Relaxed crystal structures

Sm2Zn17 (R-3m), relaxed in r2SCAN:
{"group": "R-3m", "cell": {"a": 8.894, "c": 13.035}, "sites": [["Sm", "6c", 0, 0, 0.3356], ["Zn", "6c", 0, 0, 0.0989], ["Zn", "9d", 0.5, 0, 0.5], ["Zn", "18f", 0.2935, 0, 0], ["Zn", "18h", 0.1631, 0.8369, 0.4873]]}

BaZn2 (Imma), relaxed in PBEsol:
{"group": "Imma", "cell": {"a": 4.908, "b": 7.992, "c": 7.465}, "sites": [["Ba", "4e", 0, 0.25, 0.5647], ["Zn", "8h", 0, 0.0811, 0.1581]]}

CaZn (Fd-3m), relaxed in r2SCAN:
{"group": "Fd-3m", "origin": 2, "cell": {"a": 13.261}, "sites": [["Ca", "48f", 0.4177, 0.125, 0.125], ["Zn", "16c", 0, 0, 0], ["Zn", "32e", 0.1989, 0.1989, 0.1989]]}

Ba2Zn3 (Fdd2), relaxed in r2SCAN:
{"group": "Fdd2", "cell": {"a": 10.477, "b": 17.209, "c": 6.47}, "sites": [["Ba", "16b", 0.1655, 0.0485, 0.5], ["Zn", "8a", 0, 0, -0.0189], ["Zn", "16b", 0.1608, 0.1224, 0.0041]]}

LiBa3Zn5 (Fdd2), relaxed in r2SCAN:
{"group": "Fdd2", "cell": {"a": 6.498, "b": 19.542, "c": 16.651}, "sites": [["Ba", "8a", 0, 0, 0], ["Ba", "16b", -0.0209, 0.3328, -0.0031], ["Li", "8a", 0, 0, 0.415], ["Zn", "8a", 0, 0, 0.5889], ["Zn", "16b", -0.0216, 0.336, 0.4134], ["Zn", "16b", 0.28, 0.0848, 0.3284]]}

Ca2MgZn3 (P4132), relaxed in r2SCAN:
{"group": "P4_132", "cell": {"a": 7.994}, "sites": [["Ca", "8c", 0.2448, 0.2448, 0.2448], ["Mg", "4b", 0.875, 0.875, 0.875], ["Zn", "12d", 0.125, 0.8783, 0.1283]]}

Sr3Zn5 (Fdd2), relaxed in r2SCAN:
{"group": "Fdd2", "cell": {"a": 6.231, "b": 18.625, "c": 15.594}, "sites": [["Sr", "8a", 0, 0, 0], ["Sr", "16b", -0.0101, 0.3363, 0.0034], ["Zn", "8a", 0, 0, 0.596], ["Zn", "16b", 0.0058, 0.333, 0.4185], ["Zn", "16b", 0.265, 0.0847, 0.3311]]}

NaSr3Zn5 (Fdd2), relaxed in r2SCAN:
{"group": "Fdd2", "cell": {"a": 6.415, "b": 19.194, "c": 15.99}, "sites": [["Sr", "8a", 0, 0, 0], ["Sr", "16b", -0.0216, 0.331, -0.0109], ["Na", "8a", 0, 0, 0.4116], ["Zn", "8a", 0, 0, 0.5923], ["Zn", "16b", -0.0215, 0.3402, 0.4082], ["Zn", "16b", 0.2916, 0.087, 0.3169]]}

BaZn (Cmcm), relaxed in r2SCAN:
{"group": "Cmcm", "cell": {"a": 5.355, "b": 11.288, "c": 4.613}, "sites": [["Ba", "4c", 0, 0.1502, 0.25], ["Zn", "4c", 0, 0.458, 0.25]]}

Sr41Zn19 (P2/m), relaxed in r2SCAN:
{"group": "P2/m", "cell": {"a": 23.701, "b": 4.575, "c": 22.296, "beta": 90.17}, "sites": [["Sr", "1a", 0, 0, 0], ["Sr", "2m", 0.2192, 0, -0.0272], ["Sr", "2m", 0.4276, 0, -0.048], ["Sr", "2m", 0.0225, 0, 0.2041], ["Sr", "2m", 0.0436, 0, 0.4223], ["Sr", "2m", 0.2313, 0, 0.183], ["Sr", "2m", -0.1879, 0, 0.2287], ["Sr", "2m", 0.4456, 0, 0.1692], ["Sr", "2m", -0.161, 0, 0.4438], ["Sr", "2m", 0.2487, 0, 0.4007], ["Sr", "2m", -0.4106, 0, 0.2673], ["Sr", "2m", 0.449, 0, 0.3767], ["Sr", "2m", -0.3631, 0, 0.4596], ["Sr", "2n", 0.1187, 0.5, 0.0874], ["Sr", "2n", -0.0956, 0.5, 0.1128], ["Sr", "2n", 0.3347, 0.5, 0.0702], ["Sr", "2n", -0.0701, 0.5, 0.3251], ["Sr", "2n", 0.136, 0.5, 0.3033], ["Sr", "2n", -0.3164, 0.5, 0.1473], ["Sr", "2n", 0.3434, 0.5, 0.2821], ["Sr", "2n", -0.2786, 0.5, 0.3473], ["Zn", "2n", 0.4411, 0.5, -0.378], ["Zn", "2n", 0.4589, 0.5, -0.1612], ["Zn", "2n", 0.4773, 0.5, 0.0572], ["Zn", "2n", 0.4925, 0.5, 0.2736], ["Zn", "2n", 0.3516, 0.5, 0.4368], ["Zn", "2n", 0.1498, 0.5, 0.4547], ["Zn", "2n", -0.0541, 0.5, 0.4766], ["Zn", "2n", -0.2562, 0.5, 0.4977], ["Zn", "2n", 0.5523, 0.5, 0.5012], ["Zn", "1g", 0.5, 0, 0.5]]}

Ba2Sr48Zn21 (P2/m), relaxed in r2SCAN:
{"group": "P2/m", "cell": {"a": 23.26, "b": 4.636, "c": 27.412, "beta": 89.32}, "sites": [["Ba", "2m", 0.4559, 0, 0.3959], ["Sr", "2m", 0.0109, 0, 0.0827], ["Sr", "2m", 0.2238, 0, 0.0657], ["Sr", "2m", 0.4346, 0, 0.0494], ["Sr", "2m", -0.2056, 0, 0.1069], ["Sr", "2m", -0.4189, 0, 0.1252], ["Sr", "2m", 0.0299, 0, 0.2573], ["Sr", "2m", 0.2348, 0, 0.2389], ["Sr", "2m", -0.1788, 0, 0.2728], ["Sr", "2m", 0.45, 0, 0.2244], ["Sr", "2m", -0.4003, 0, 0.2992], ["Sr", "2m", 0.046, 0, 0.4368], ["Sr", "2m", 0.253, 0, 0.4216], ["Sr", "2m", -0.1596, 0, 0.4517], ["Sr", "2m", -0.361, 0, 0.4605], ["Sr", "2n", 0.1086, 0.5, -0.0112], ["Sr", "2n", 0.3232, 0.5, -0.03], ["Sr", "2n", 0.1238, 0.5, 0.1595], ["Sr", "2n", -0.0834, 0.5, 0.1778], ["Sr", "2n", 0.3387, 0.5, 0.1451], ["Sr", "2n", -0.305, 0.5, 0.2031], ["Sr", "2n", 0.1419, 0.5, 0.3405], ["Sr", "2n", -0.0653, 0.5, 0.3558], ["Sr", "2n", 0.3458, 0.5, 0.3192], ["Sr", "2n", -0.2739, 0.5, 0.3694], ["Zn", "2n", 0.5309, 0.5, 0.0414], ["Zn", "2n", 0.4848, 0.5, 0.1336], ["Zn", "2n", 0.5482, 0.5, 0.2157], ["Zn", "2n", 0.5019, 0.5, 0.3065], ["Zn", "2n", 0.5718, 0.5, 0.3881], ["Zn", "2n", 0.3548, 0.5, 0.4537], ["Zn", "2n", 0.1518, 0.5, 0.4646], ["Zn", "2n", -0.0535, 0.5, 0.4801], ["Zn", "2n", -0.2565, 0.5, 0.4935], ["Zn", "2n", 0.5504, 0.5, 0.485], ["Zn", "1g", 0.5, 0, 0.5]]}

Sr49Zn26 (P2/m), no spin, relaxed in r2SCAN:
{"group": "P2/m", "cell": {"a": 30.56, "b": 4.516, "c": 26.263, "beta": 57.52}, "sites": [["Sr", "1a", 0, 0, 0], ["Sr", "2m", 0.1347, 0, 0.0229], ["Sr", "2m", 0.2726, 0, 0.0422], ["Sr", "2m", 0.4173, 0, 0.0532], ["Sr", "2n", -0.4159, 0.5, 0.087], ["Sr", "2n", -0.27, 0.5, 0.0981], ["Sr", "2n", -0.1335, 0.5, 0.1187], ["Sr", "2n", -0.0013, 0.5, 0.1438], ["Sr", "2n", 0.1353, 0.5, 0.1651], ["Sr", "2n", 0.2742, 0.5, 0.1842], ["Sr", "2n", 0.4193, 0.5, 0.1955], ["Sr", "2m", -0.41, 0, 0.221], ["Sr", "2m", -0.266, 0, 0.2361], ["Sr", "2m", -0.1379, 0, 0.2648], ["Sr", "2m", -0.0025, 0, 0.2866], ["Sr", "2m", 0.1374, 0, 0.3054], ["Sr", "2m", 0.278, 0, 0.3249], ["Sr", "2m", 0.4258, 0, 0.3374], ["Sr", "2n", -0.3956, 0.5, 0.3464], ["Sr", "2n", -0.2726, 0.5, 0.379], ["Sr", "2n", -0.1366, 0.5, 0.401], ["Sr", "2n", 0.0041, 0.5, 0.4184], ["Sr", "2n", 0.1457, 0.5, 0.4356], ["Sr", "2n", 0.2888, 0.5, 0.4548], ["Sr", "2n", 0.4365, 0.5, 0.4737], ["Zn", "2m", -0.3654, 0, 0.4144], ["Zn", "2m", -0.2305, 0, 0.4383], ["Zn", "2m", -0.0905, 0, 0.4567], ["Zn", "2m", 0.0512, 0, 0.4733], ["Zn", "2m", 0.1936, 0, 0.49], ["Zn", "2m", 0.3331, 0, 0.5131], ["Zn", "2m", 0.5379, 0, 0.4483], ["Zn", "2n", 0.5001, 0.5, 0.0477], ["Zn", "2m", 0.5003, 0, 0.0942], ["Zn", "2m", 0.5022, 0, 0.1887], ["Zn", "2n", 0.504, 0.5, 0.2343], ["Zn", "2n", 0.5101, 0.5, 0.3261], ["Zn", "2m", 0.5168, 0, 0.3678]]}

Ba25Sr24Zn26 (P2/m), no spin, relaxed in r2SCAN:
{"group": "P2/m", "cell": {"a": 31.932, "b": 4.626, "c": 26.411, "beta": 55.55}, "sites": [["Ba", "1a", 0, 0, 0], ["Ba", "2m", 0.1396, 0, 0.0213], ["Ba", "2m", 0.2808, 0, 0.0441], ["Sr", "2m", 0.4213, 0, 0.0531], ["Sr", "2n", -0.4241, 0.5, 0.0899], ["Ba", "2n", -0.2781, 0.5, 0.097], ["Ba", "2n", -0.1357, 0.5, 0.1184], ["Ba", "2n", -0.0004, 0.5, 0.1434], ["Ba", "2n", 0.1384, 0.5, 0.1656], ["Ba", "2n", 0.2781, 0.5, 0.1908], ["Sr", "2n", 0.419, 0.5, 0.1999], ["Sr", "2m", -0.4184, 0, 0.2226], ["Ba", "2m", -0.2711, 0, 0.2354], ["Ba", "2m", -0.1433, 0, 0.2702], ["Ba", "2m", -0.005, 0, 0.2921], ["Ba", "2m", 0.1358, 0, 0.3123], ["Ba", "2m", 0.2781, 0, 0.3361], ["Sr", "2m", 0.4241, 0, 0.3457], ["Sr", "2n", -0.4003, 0.5, 0.3447], ["Sr", "2n", -0.2783, 0.5, 0.3794], ["Sr", "2n", -0.1392, 0.5, 0.4029], ["Sr", "2n", 0.0024, 0.5, 0.4225], ["Sr", "2n", 0.1453, 0.5, 0.441], ["Sr", "2n", 0.2884, 0.5, 0.4635], ["Sr", "2n", 0.4368, 0.5, 0.4779], ["Zn", "2m", -0.3674, 0, 0.4111], ["Zn", "2m", -0.2315, 0, 0.4336], ["Zn", "2m", -0.091, 0, 0.4555], ["Zn", "2m", 0.0516, 0, 0.4745], ["Zn", "2m", 0.1942, 0, 0.4945], ["Zn", "2m", 0.3355, 0, 0.516], ["Zn", "2m", 0.5376, 0, 0.4474], ["Zn", "2n", 0.498, 0.5, 0.0491], ["Zn", "2m", 0.497, 0, 0.0974], ["Zn", "2m", 0.4963, 0, 0.1939], ["Zn", "2n", 0.4982, 0.5, 0.2401], ["Zn", "2n", 0.5073, 0.5, 0.3289], ["Zn", "2m", 0.5146, 0, 0.3702]]}

Ba9Sr40Zn26 (P2/m), relaxed in r2SCAN:
{"group": "P2/m", "cell": {"a": 30.785, "b": 4.545, "c": 26.494, "beta": 57.59}, "sites": [["Ba", "1a", 0, 0, 0], ["Ba", "2m", 0.141, 0, 0.018], ["Sr", "2m", 0.2793, 0, 0.0376], ["Sr", "2m", 0.4182, 0, 0.0515], ["Sr", "2n", -0.4201, 0.5, 0.0903], ["Sr", "2n", -0.2781, 0.5, 0.1039], ["Ba", "2n", -0.1376, 0.5, 0.1308], ["Ba", "2n", -0.0033, 0.5, 0.1535], ["Ba", "2n", 0.1366, 0.5, 0.1671], ["Sr", "2n", 0.2762, 0.5, 0.1838], ["Sr", "2n", 0.4175, 0.5, 0.1959], ["Sr", "2m", -0.4149, 0, 0.224], ["Sr", "2m", -0.2719, 0, 0.2416], ["Sr", "2m", -0.1435, 0, 0.278], ["Sr", "2m", -0.006, 0, 0.2974], ["Sr", "2m", 0.1386, 0, 0.3093], ["Sr", "2m", 0.2778, 0, 0.3264], ["Sr", "2m", 0.4239, 0, 0.3387], ["Sr", "2n", -0.3992, 0.5, 0.3488], ["Sr", "2n", -0.2755, 0.5, 0.3813], ["Sr", "2n", -0.1383, 0.5, 0.4052], ["Sr", "2n", 0.0051, 0.5, 0.4198], ["Sr", "2n", 0.1453, 0.5, 0.438], ["Sr", "2n", 0.2886, 0.5, 0.4552], ["Sr", "2n", 0.4358, 0.5, 0.4743], ["Zn", "2m", -0.3668, 0, 0.4147], ["Zn", "2m", -0.2314, 0, 0.439], ["Zn", "2m", -0.0898, 0, 0.4562], ["Zn", "2m", 0.0513, 0, 0.4739], ["Zn", "2m", 0.1944, 0, 0.4892], ["Zn", "2m", 0.3335, 0, 0.5133], ["Zn", "2m", 0.5368, 0, 0.4486], ["Zn", "2n", 0.4983, 0.5, 0.0486], ["Zn", "2m", 0.499, 0, 0.0951], ["Zn", "2m", 0.4982, 0, 0.1911], ["Zn", "2n", 0.501, 0.5, 0.2363], ["Zn", "2n", 0.5075, 0.5, 0.3276], ["Zn", "2m", 0.5146, 0, 0.369]]}

Ba9Sr40Zn26 (P2/m), relaxed in PBEsol:
{"group": "P2/m", "cell": {"a": 30.607, "b": 4.484, "c": 25.631, "beta": 56.17}, "sites": [["Ba", "1a", 0, 0, 0], ["Ba", "2m", 0.1415, 0, 0.0224], ["Sr", "2m", 0.2795, 0, 0.0402], ["Sr", "2m", 0.4172, 0, 0.0541], ["Sr", "2n", -0.4207, 0.5, 0.0893], ["Sr", "2n", -0.2772, 0.5, 0.1007], ["Ba", "2n", -0.1354, 0.5, 0.1171], ["Ba", "2n", 0.0012, 0.5, 0.1434], ["Ba", "2n", 0.1404, 0.5, 0.1676], ["Sr", "2n", 0.2756, 0.5, 0.1875], ["Sr", "2n", 0.4143, 0.5, 0.2009], ["Sr", "2m", -0.4153, 0, 0.2215], ["Sr", "2m", -0.2682, 0, 0.2345], ["Sr", "2m", -0.138, 0, 0.2629], ["Sr", "2m", -0.0001, 0, 0.2872], ["Sr", "2m", 0.1396, 0, 0.3105], ["Sr", "2m", 0.2753, 0, 0.3315], ["Sr", "2m", 0.4201, 0, 0.3463], ["Sr", "2n", -0.3961, 0.5, 0.3412], ["Sr", "2n", -0.2707, 0.5, 0.3725], ["Sr", "2n", -0.1329, 0.5, 0.3941], ["Sr", "2n", 0.007, 0.5, 0.4161], ["Sr", "2n", 0.1443, 0.5, 0.441], ["Sr", "2n", 0.2849, 0.5, 0.4617], ["Sr", "2n", 0.4335, 0.5, 0.4793], ["Zn", "2m", -0.3622, 0, 0.4062], ["Zn", "2m", -0.2266, 0, 0.4295], ["Zn", "2m", -0.0869, 0, 0.4503], ["Zn", "2m", 0.0514, 0, 0.474], ["Zn", "2m", 0.1913, 0, 0.4953], ["Zn", "2m", 0.3313, 0, 0.5175], ["Zn", "2m", 0.5394, 0, 0.4471], ["Zn", "2n", 0.4978, 0.5, 0.0496], ["Zn", "2m", 0.4969, 0, 0.0968], ["Zn", "2m", 0.4956, 0, 0.1943], ["Zn", "2n", 0.4973, 0.5, 0.2397], ["Zn", "2n", 0.5061, 0.5, 0.33], ["Zn", "2m", 0.5133, 0, 0.3712]]}
